Relaxed structures from a DFT study of Zr on Al's site at the top of the slip by [001] on (110) in RuAl (Pm-3m)

They can include metastable forms and reference structures, such as a clean host or a free molecule. Learned potentials proposed many of the starting structures, and made any amorphous part.

A guest at one site (Al59Ru60Zr, net moment 2.5 μB), relaxed in r2SCAN with the slip held:
120
Lattice="0 8.4377 0 -8.9495 0 0 -1.4916 0 21.4073" pbc="T T T"
Al -7.456 0 1.019
Al -4.479 0 1.019
Al -1.49 0 1.019
Ru -8.949 2.108 1.035
Ru -5.966 2.11 1.034
Ru -2.983 2.109 1.037
Al -7.458 4.219 1.008
Al -4.477 4.219 1.01
Al -1.49 4.219 1.009
Ru -8.949 6.329 1.035
Ru -5.966 6.328 1.034
Ru -2.983 6.328 1.037
Ru -8.946 0 3.12
Ru -5.968 0 3.121
Ru -2.983 0 3.114
Al -7.457 2.109 3.147
Al -4.482 2.109 3.15
Ru -8.947 4.219 3.107
Ru -5.968 4.219 3.108
Ru -2.983 4.219 3.105
Al -7.457 6.329 3.147
Al -4.482 6.329 3.15
Al -1.487 2.109 3.151
Al -1.487 6.329 3.151
Al -7.456 0 5.233
Al -4.483 0 5.217
Al -1.484 0 5.214
Ru -2.984 2.106 5.243
Al -7.457 4.219 5.204
Al -4.482 4.219 5.199
Al -1.486 4.219 5.197
Ru -2.984 6.331 5.243
Ru -8.939 2.106 5.261
Ru -5.977 2.106 5.262
Ru -8.939 6.332 5.261
Ru -5.977 6.332 5.262
Ru -8.949 0 7.348
Ru -2.983 0 7.312
Al -4.464 2.11 7.348
Al -1.502 2.109 7.345
Ru -8.95 4.219 7.306
Ru -5.965 4.219 7.309
Ru -2.982 4.219 7.285
Al -4.464 6.328 7.348
Al -1.502 6.329 7.345
Ru -5.967 0 7.354
Al -7.458 2.115 7.411
Al -7.458 6.322 7.411
Al -4.437 0 9.293
Al -1.526 0 9.291
Al -7.462 4.219 9.28
Al -4.413 4.219 9.265
Al -1.552 4.219 9.264
Zr -7.453 0 9.607
Ru -2.981 2.105 9.614
Ru -9.055 2.196 9.576
Ru -5.865 2.198 9.579
Ru -9.055 6.241 9.576
Ru -5.865 6.24 9.579
Ru -2.981 6.332 9.614
Ru -4.517 0 11.729
Ru -1.451 0 11.728
Ru -7.455 4.219 11.734
Ru -4.447 4.219 11.723
Ru -1.517 4.219 11.723
Al -8.958 2.123 12.04
Al -5.958 2.122 12.042
Al -8.958 6.315 12.04
Al -5.958 6.316 12.042
Ru -7.461 0 12.125
Al -2.983 2.084 12.056
Al -2.983 6.354 12.056
Al -2.983 0 13.97
Ru -7.459 2.114 14.036
Ru -4.471 2.12 14.026
Ru -1.496 2.12 14.027
Al -8.949 4.219 13.957
Al -5.967 4.219 13.954
Al -2.981 4.219 13.977
Ru -7.459 6.324 14.036
Ru -4.471 6.318 14.026
Ru -1.496 6.318 14.027
Al -9.018 0 14.07
Al -5.897 0 14.068
Ru -7.457 0 16.121
Ru -4.452 0 16.124
Ru -1.513 0 16.126
Al -8.954 2.107 16.139
Al -5.962 2.106 16.139
Al -2.984 2.119 16.139
Ru -7.456 4.219 16.083
Ru -4.482 4.219 16.091
Ru -1.486 4.219 16.094
Al -8.954 6.331 16.139
Al -5.962 6.332 16.139
Al -2.984 6.318 16.139
Al -8.953 0 18.217
Al -5.962 0 18.216
Al -2.983 0 18.233
Ru -7.459 2.109 18.238
Ru -4.475 2.112 18.243
Ru -1.49 2.113 18.242
Al -8.945 4.219 18.201
Al -5.968 4.219 18.201
Al -2.986 4.219 18.2
Ru -7.459 6.329 18.238
Ru -4.475 6.326 18.243
Ru -1.49 6.325 18.242
Ru -7.457 0 20.324
Ru -4.477 0 20.33
Ru -1.489 0 20.329
Al -8.948 2.109 20.341
Al -5.967 2.11 20.341
Al -2.983 2.109 20.342
Ru -7.459 4.219 20.315
Ru -4.476 4.219 20.318
Ru -1.492 4.219 20.316
Al -8.948 6.328 20.341
Al -5.967 6.328 20.341
Al -2.983 6.328 20.342

A guest at one site (Al59Ru60Zr, net moment 4.6 μB), relaxed in r2SCAN with the slip held:
120
Lattice="0 8.4377 0 -8.9495 0 0 -1.4916 0 21.4073" pbc="T T T"
Al -7.459 0.001 1.011
Ru -8.951 2.109 1.02
Ru -5.964 2.109 1.021
Ru -2.983 2.109 1.007
Al -7.459 4.218 1.011
Al -4.474 4.22 1.008
Al -1.492 4.22 1.008
Ru -8.948 6.328 1.032
Ru -5.966 6.328 1.032
Ru -2.983 6.328 1.031
Al -4.474 8.437 1.008
Al -1.492 8.436 1.008
Ru -8.952 0.001 3.11
Ru -5.964 0.001 3.109
Al -7.459 2.109 3.121
Al -4.45 2.109 3.109
Al -1.515 2.109 3.11
Ru -8.952 4.218 3.11
Ru -5.964 4.218 3.109
Ru -2.983 4.224 3.107
Al -7.458 6.328 3.146
Ru -2.983 8.433 3.107
Al -4.476 6.328 3.151
Al -1.491 6.328 3.15
Ru -8.996 2.109 5.193
Ru -5.92 2.109 5.19
Al -7.458 4.228 5.206
Al -4.462 4.23 5.214
Al -1.504 4.231 5.214
Al -7.458 8.428 5.206
Al -4.462 8.426 5.214
Al -1.504 8.426 5.214
Ru -2.983 2.109 5.254
Ru -8.949 6.328 5.255
Ru -5.967 6.328 5.257
Ru -2.983 6.328 5.256
Ru -2.983 0.005 7.342
Ru -2.983 4.213 7.342
Ru -8.981 4.277 7.344
Ru -5.934 4.278 7.345
Ru -8.981 8.379 7.344
Ru -5.934 8.379 7.345
Zr -7.457 2.109 7.354
Al -4.457 2.109 7.384
Al -1.51 2.109 7.386
Al -7.459 6.328 7.389
Al -4.438 6.328 7.385
Al -1.53 6.328 7.383
Al -4.46 0 9.325
Al -1.505 0.003 9.324
Al -7.458 4.247 9.337
Al -4.46 4.218 9.325
Al -1.505 4.216 9.324
Al -7.458 8.409 9.337
Ru -2.985 2.109 9.626
Ru -8.971 6.328 9.623
Ru -5.952 6.328 9.624
Ru -2.981 6.328 9.626
Ru -8.978 2.109 9.674
Ru -5.933 2.109 9.673
Ru -7.455 0.007 11.771
Ru -4.468 0 11.765
Ru -7.455 4.211 11.771
Ru -4.468 4.219 11.765
Ru -1.5 4.22 11.765
Ru -1.5 8.436 11.765
Al -8.954 2.109 12.095
Al -5.964 2.109 12.094
Al -2.982 2.109 12.071
Al -8.95 6.328 12.068
Al -5.966 6.328 12.069
Al -2.984 6.328 12.07
Ru -7.459 2.109 14.048
Ru -4.472 2.109 14.042
Ru -1.496 2.109 14.043
Al -8.951 4.221 13.983
Al -5.965 4.22 13.985
Al -2.982 4.22 13.988
Ru -7.459 6.328 14.033
Ru -4.476 6.328 14.036
Ru -1.493 6.328 14.035
Al -8.951 8.435 13.983
Al -5.965 8.436 13.985
Al -2.982 8.437 13.988
Ru -7.458 0 16.098
Ru -1.49 -0.001 16.099
Al -8.951 2.109 16.145
Al -5.966 2.109 16.145
Al -2.983 2.109 16.146
Ru -7.458 4.219 16.098
Ru -4.476 4.22 16.1
Ru -1.49 4.219 16.099
Al -8.95 6.328 16.14
Al -5.968 6.328 16.141
Al -2.983 6.328 16.142
Ru -4.476 8.437 16.1
Al -8.949 0 18.203
Al -5.968 0 18.202
Al -2.982 0 18.201
Ru -7.458 2.109 18.239
Ru -4.475 2.109 18.239
Ru -1.49 2.109 18.239
Al -8.949 4.219 18.203
Al -5.968 4.219 18.202
Al -2.982 4.219 18.201
Ru -7.459 6.328 18.241
Ru -4.476 6.328 18.242
Ru -1.491 6.328 18.242
Ru -7.459 -0.001 20.315
Ru -1.492 0 20.315
Al -8.949 2.109 20.334
Al -5.97 2.109 20.329
Al -2.979 2.109 20.329
Ru -7.459 4.22 20.315
Ru -4.475 4.22 20.313
Ru -1.492 4.219 20.315
Al -8.95 6.328 20.34
Al -5.967 6.328 20.341
Al -2.982 6.328 20.341
Ru -4.475 8.437 20.313

A guest at one site (Al59Ru60Zr, net moment 4.8 μB), relaxed in r2SCAN with the slip held:
120
Lattice="0 8.4377 0 -8.9495 0 0 -1.4916 0 21.4073" pbc="T T T"
Al -7.458 0 0.989
Al -4.451 0 0.974
Al -1.516 0 0.975
Ru -8.951 2.109 1.026
Ru -5.964 2.108 1.026
Ru -2.983 2.114 1.019
Al -7.458 4.219 1.01
Al -4.476 4.219 1.009
Al -1.491 4.219 1.008
Ru -8.951 6.329 1.026
Ru -5.964 6.329 1.026
Ru -2.983 6.324 1.019
Ru -8.997 0 3.051
Ru -5.918 0 3.05
Ru -2.985 0 3.114
Al -7.458 2.127 3.134
Al -4.457 2.121 3.138
Al -1.51 2.12 3.137
Ru -8.955 4.219 3.115
Ru -5.962 4.219 3.115
Ru -2.982 4.219 3.109
Al -7.458 6.311 3.134
Al -4.457 6.317 3.138
Al -1.51 6.318 3.137
Zr -7.458 0 5.222
Al -4.464 0 5.231
Al -1.503 0 5.23
Al -7.457 4.219 5.223
Al -4.433 4.219 5.229
Al -1.533 4.219 5.229
Ru -2.983 2.099 5.272
Ru -8.998 2.165 5.266
Ru -5.918 2.165 5.265
Ru -8.998 6.273 5.266
Ru -5.918 6.273 5.265
Ru -2.983 6.339 5.272
Ru -8.948 4.219 7.346
Ru -5.965 4.219 7.344
Ru -8.988 0 7.406
Ru -5.928 0 7.407
Ru -2.981 0 7.356
Al -7.459 2.119 7.403
Al -4.464 2.116 7.411
Al -1.504 2.117 7.411
Ru -2.983 4.219 7.357
Al -7.459 6.319 7.403
Al -4.464 6.322 7.411
Al -1.504 6.321 7.411
Al -7.458 0 9.338
Al -4.447 0 9.35
Al -7.455 4.219 9.313
Al -4.486 4.219 9.317
Al -1.482 4.219 9.317
Al -1.518 0 9.351
Ru -8.948 2.11 9.63
Ru -5.969 2.107 9.63
Ru -2.984 2.122 9.631
Ru -8.948 6.328 9.63
Ru -5.969 6.331 9.63
Ru -2.984 6.316 9.631
Ru -7.453 0 11.77
Ru -4.478 0 11.777
Ru -1.488 0 11.776
Ru -7.462 4.219 11.753
Ru -4.471 4.219 11.756
Ru -1.495 4.219 11.757
Al -8.949 2.11 12.067
Al -5.967 2.113 12.067
Al -2.984 2.109 12.07
Al -8.949 6.327 12.067
Al -5.967 6.325 12.067
Al -2.984 6.329 12.07
Al -8.947 0 13.982
Al -5.968 0 13.983
Al -2.982 0 13.983
Ru -7.459 2.111 14.031
Ru -4.476 2.11 14.032
Ru -1.491 2.111 14.031
Al -8.95 4.219 13.975
Al -5.965 4.219 13.976
Al -2.983 4.219 13.979
Ru -7.459 6.326 14.031
Ru -4.476 6.327 14.032
Ru -1.491 6.327 14.031
Ru -7.458 0 16.092
Ru -4.475 0 16.091
Ru -1.49 0 16.092
Al -8.949 2.109 16.136
Al -5.967 2.11 16.136
Al -2.983 2.11 16.135
Ru -7.459 4.219 16.091
Ru -4.475 4.219 16.093
Ru -1.49 4.219 16.093
Al -8.949 6.329 16.136
Al -5.967 6.328 16.136
Al -2.983 6.328 16.135
Al -8.949 0 18.193
Al -5.971 0 18.188
Al -2.979 0 18.187
Ru -7.459 2.11 18.235
Ru -4.474 2.11 18.234
Ru -1.491 2.11 18.235
Al -8.949 4.219 18.196
Al -5.968 4.219 18.197
Al -2.982 4.219 18.197
Ru -7.459 6.328 18.235
Ru -4.474 6.328 18.234
Ru -1.491 6.328 18.235
Ru -7.457 0 20.302
Ru -4.475 0 20.289
Ru -1.493 0 20.302
Al -8.949 2.108 20.336
Al -5.968 2.111 20.332
Al -2.981 2.112 20.332
Ru -7.46 4.219 20.31
Ru -4.476 4.219 20.309
Ru -1.489 4.219 20.31
Al -8.949 6.329 20.336
Al -5.968 6.326 20.332
Al -2.981 6.326 20.332

A guest at one site (Al59Ru60Zr, net moment 4.7 μB), relaxed in r2SCAN with the slip held:
120
Lattice="0 8.4377 0 -8.9495 0 0 -1.4916 0 21.4073" pbc="T T T"
Ru -9.001 2.109 0.967
Ru -5.913 2.109 0.966
Ru -2.984 2.109 1.026
Al -7.458 4.226 1.003
Al -4.459 4.232 0.997
Al -1.508 4.231 0.996
Ru -8.948 6.328 1.034
Ru -5.968 6.328 1.034
Ru -2.983 6.328 1.026
Al -7.458 8.431 1.003
Al -4.459 8.425 0.997
Al -1.508 8.426 0.996
Ru -2.983 0.011 3.122
Zr -7.458 2.109 3.148
Ru -2.983 4.208 3.122
Ru -8.999 4.277 3.123
Ru -5.917 4.277 3.125
Ru -8.999 8.38 3.123
Ru -5.917 8.38 3.125
Al -4.463 2.109 3.16
Al -1.503 2.109 3.16
Al -7.458 6.328 3.163
Al -4.431 6.328 3.16
Al -1.535 6.328 3.16
Al -7.459 4.236 5.247
Al -4.457 4.229 5.25
Al -1.509 4.229 5.248
Al -7.459 8.421 5.247
Al -4.457 8.428 5.25
Al -1.509 8.427 5.248
Ru -8.995 2.109 5.338
Ru -5.922 2.109 5.338
Ru -2.982 2.109 5.282
Ru -8.954 6.328 5.277
Ru -5.962 6.328 5.278
Ru -2.983 6.328 5.285
Ru -8.951 0.001 7.351
Ru -5.964 0.001 7.351
Al -7.459 2.109 7.416
Al -4.455 2.109 7.431
Al -1.512 2.109 7.432
Ru -8.951 4.218 7.351
Ru -5.964 4.218 7.351
Ru -2.982 4.224 7.362
Al -7.458 6.328 7.396
Al -4.478 6.328 7.399
Al -1.489 6.328 7.399
Ru -2.982 8.433 7.362
Al -7.458 0.001 9.314
Al -7.458 4.218 9.314
Al -4.478 4.221 9.321
Al -1.488 4.222 9.321
Al -4.478 8.435 9.321
Al -1.488 8.435 9.321
Ru -8.949 2.109 9.628
Ru -5.969 2.109 9.628
Ru -2.984 2.109 9.634
Ru -8.941 6.328 9.624
Ru -5.972 6.328 9.623
Ru -2.983 6.328 9.624
Ru -7.459 0 11.752
Ru -4.475 0 11.757
Ru -1.49 0 11.757
Ru -7.459 4.219 11.752
Ru -4.475 4.219 11.757
Ru -1.49 4.218 11.757
Al -8.949 2.109 12.061
Al -5.967 2.109 12.062
Al -2.983 2.109 12.066
Al -8.95 6.328 12.061
Al -5.967 6.328 12.061
Al -2.983 6.328 12.062
Al -8.948 0 13.973
Al -5.967 0 13.972
Al -2.982 0 13.973
Ru -7.459 2.109 14.022
Ru -4.476 2.109 14.024
Ru -1.49 2.109 14.023
Al -8.948 4.219 13.973
Al -5.967 4.219 13.972
Al -2.982 4.219 13.973
Ru -7.459 6.328 14.026
Ru -4.476 6.328 14.026
Ru -1.492 6.328 14.026
Ru -1.491 -0.001 16.087
Al -8.949 2.109 16.126
Al -5.971 2.109 16.122
Al -2.979 2.109 16.121
Ru -7.458 4.22 16.086
Ru -4.475 4.22 16.086
Ru -1.491 4.219 16.087
Al -8.95 6.328 16.131
Al -5.967 6.328 16.133
Al -2.983 6.328 16.133
Ru -7.458 8.437 16.086
Ru -4.475 8.437 16.086
Al -8.949 0.001 18.192
Ru -7.458 2.109 18.221
Ru -4.474 2.109 18.208
Ru -1.492 2.109 18.222
Al -8.949 4.218 18.192
Al -5.968 4.22 18.19
Al -2.982 4.221 18.19
Ru -7.46 6.328 18.232
Ru -4.475 6.328 18.233
Ru -1.49 6.328 18.233
Al -5.968 8.436 18.19
Al -2.982 8.436 18.19
Ru -7.458 0.001 20.305
Ru -1.492 0 20.305
Al -8.949 2.109 20.316
Al -5.944 2.109 20.296
Al -3.004 2.109 20.297
Ru -7.458 4.218 20.305
Ru -4.475 4.224 20.299
Ru -1.492 4.219 20.305
Al -8.949 6.328 20.336
Al -5.969 6.328 20.337
Al -2.981 6.328 20.337
Ru -4.475 8.433 20.299

A guest at one site (Al59Ru60Zr, net moment 4.7 μB), relaxed in r2SCAN with the slip held:
120
Lattice="0 8.4377 0 -8.9495 0 0 -1.4916 0 21.4073" pbc="T T T"
Zr -7.458 0 1.029
Al -4.463 0 1.016
Al -1.504 0 1.015
Ru -2.983 2.099 1.04
Ru -8.999 2.167 1.04
Ru -5.916 2.167 1.039
Al -7.458 4.219 1.016
Al -4.434 4.219 1.018
Al -1.534 4.219 1.016
Ru -8.999 6.271 1.04
Ru -5.916 6.271 1.039
Ru -2.983 6.339 1.04
Ru -2.982 0 3.131
Ru -8.948 4.219 3.128
Ru -5.967 4.219 3.129
Ru -2.982 4.219 3.135
Ru -9.003 0 3.198
Ru -5.914 0 3.197
Al -7.458 2.117 3.176
Al -4.459 2.123 3.181
Al -1.508 2.123 3.181
Al -7.458 6.321 3.176
Al -4.459 6.315 3.181
Al -1.508 6.315 3.181
Al -7.457 4.219 5.237
Al -4.476 4.219 5.233
Al -1.49 4.219 5.233
Al -7.458 0 5.255
Al -4.45 0 5.272
Al -1.515 0 5.273
Ru -8.95 2.11 5.283
Ru -5.967 2.109 5.283
Ru -2.984 2.114 5.289
Ru -8.95 6.328 5.283
Ru -5.967 6.329 5.283
Ru -2.984 6.323 5.289
Ru -8.95 4.219 7.345
Ru -5.965 4.219 7.345
Ru -2.982 4.219 7.346
Ru -8.949 0 7.355
Ru -5.966 0 7.355
Ru -2.983 0 7.368
Al -7.459 2.11 7.397
Al -4.476 2.11 7.4
Al -1.492 2.109 7.4
Al -7.459 6.328 7.397
Al -4.476 6.328 7.4
Al -1.492 6.328 7.4
Al -7.458 0 9.315
Al -4.479 0 9.321
Al -1.488 0 9.321
Al -7.458 4.219 9.309
Al -4.475 4.219 9.309
Al -1.491 4.219 9.31
Ru -8.948 2.11 9.618
Ru -5.967 2.111 9.619
Ru -2.984 2.111 9.62
Ru -8.948 6.327 9.618
Ru -5.967 6.327 9.619
Ru -2.984 6.326 9.62
Ru -7.457 0 11.75
Ru -7.458 4.219 11.747
Ru -4.474 4.219 11.747
Ru -1.494 4.219 11.749
Ru -4.477 0 11.753
Ru -1.488 0 11.753
Al -8.949 2.111 12.055
Al -5.967 2.111 12.056
Al -2.983 2.109 12.056
Al -8.949 6.327 12.055
Al -5.967 6.327 12.056
Al -2.983 6.329 12.056
Al -8.948 0 13.965
Al -5.97 0 13.961
Al -2.979 0 13.96
Ru -7.459 2.111 14.019
Ru -4.475 2.11 14.019
Ru -1.492 2.11 14.019
Al -8.95 4.219 13.966
Al -5.966 4.219 13.967
Al -2.982 4.219 13.968
Ru -7.459 6.327 14.019
Ru -4.475 6.327 14.019
Ru -1.492 6.328 14.019
Ru -7.458 0 16.075
Ru -4.474 0 16.063
Ru -1.492 0 16.075
Al -8.95 2.108 16.127
Al -5.968 2.111 16.124
Al -2.981 2.112 16.124
Ru -7.459 4.219 16.083
Ru -4.475 4.219 16.082
Ru -1.49 4.219 16.083
Al -8.95 6.33 16.127
Al -5.968 6.327 16.124
Al -2.981 6.326 16.124
Al -8.95 0 18.173
Al -5.948 0 18.157
Al -3.001 0 18.159
Ru -7.458 2.11 18.226
Ru -4.475 2.113 18.22
Ru -1.492 2.111 18.227
Al -8.949 4.219 18.192
Al -5.967 4.219 18.192
Al -2.983 4.219 18.191
Ru -7.458 6.327 18.226
Ru -4.475 6.325 18.22
Ru -1.492 6.327 18.227
Ru -7.411 0 20.249
Ru -4.477 0 20.305
Ru -1.538 0 20.252
Al -8.949 2.124 20.325
Al -5.95 2.12 20.323
Al -2.999 2.119 20.323
Ru -7.454 4.219 20.312
Ru -4.476 4.219 20.304
Ru -1.497 4.219 20.312
Al -8.949 6.314 20.325
Al -5.95 6.317 20.323
Al -2.999 6.318 20.323
